Relaxed structures: P6422 TaSi2(0001) on P63mc CdSe(10-10)

3 cells of TaSi2(0001) on 2 of CdSe(10-10), with [01-10] along [1-21-3]; the film is strained by +4.8% and −1.4% in the plane and −0.5% along its normal. The learned potential PET-MAD placed the film on the substrate, for up to three pairs of terminations. DFT then relaxed up to 6 Å on each side of the interface, with the rest of the substrate held and the rest of the film rigid, and the same atoms of each slab alone.

The strained slab of P6422 TaSi2(0001) alone (36 Si and 18 Ta atoms), relaxed in r2SCAN+rVV10:
54
Lattice="4.3285 7.0487 0 -4.3285 7.0487 0 0 0 24" pbc="T T F"
Si -0.61 2.055 6.508
Si 0.608 4.474 6.509
Si -3.72 6.824 6.509
Si -0.61 6.754 6.508
Si 0.608 9.173 6.509
Si -0.61 11.453 6.508
Ta -2.165 4.441 6.693
Ta 2.163 6.79 6.693
Ta -2.165 9.14 6.693
Si 0.671 2.161 8.726
Si -0.673 4.361 8.726
Ta 2.163 4.435 8.713
Si 3.655 6.71 8.726
Ta -2.165 6.784 8.713
Si 0.671 6.86 8.726
Si -0.673 9.06 8.726
Ta 2.163 9.134 8.713
Si 0.671 11.559 8.726
Ta -0.002 0.911 10.908
Si -1.366 3.262 10.912
Si 1.364 3.258 10.91
Si -2.965 5.607 10.91
Ta -0.002 5.61 10.908
Si 2.962 5.612 10.912
Si -1.366 7.962 10.912
Si 1.364 7.957 10.91
Ta -0.002 10.31 10.908
Si -0.673 2.123 13.086
Ta -2.166 4.434 13.118
Si 0.672 4.396 13.08
Si -3.657 6.745 13.08
Si -0.673 6.822 13.086
Ta 2.162 6.784 13.118
Ta -2.166 9.133 13.118
Si 0.672 9.095 13.08
Si -0.673 11.521 13.086
Ta 2.159 4.431 15.198
Ta -2.169 6.781 15.198
Ta 2.159 9.13 15.198
Si 0.679 2.127 15.257
Si -0.679 4.387 15.256
Si 3.65 6.737 15.256
Si 0.679 6.827 15.257
Si -0.679 9.086 15.256
Si 0.679 11.526 15.257
Ta 0 0.909 17.35
Si 1.484 3.231 17.428
Si -1.484 3.289 17.427
Si -2.844 5.58 17.428
Ta 0 5.608 17.35
Si 2.844 5.639 17.427
Si 1.484 7.93 17.428
Si -1.484 7.989 17.427
Ta 0 10.307 17.35
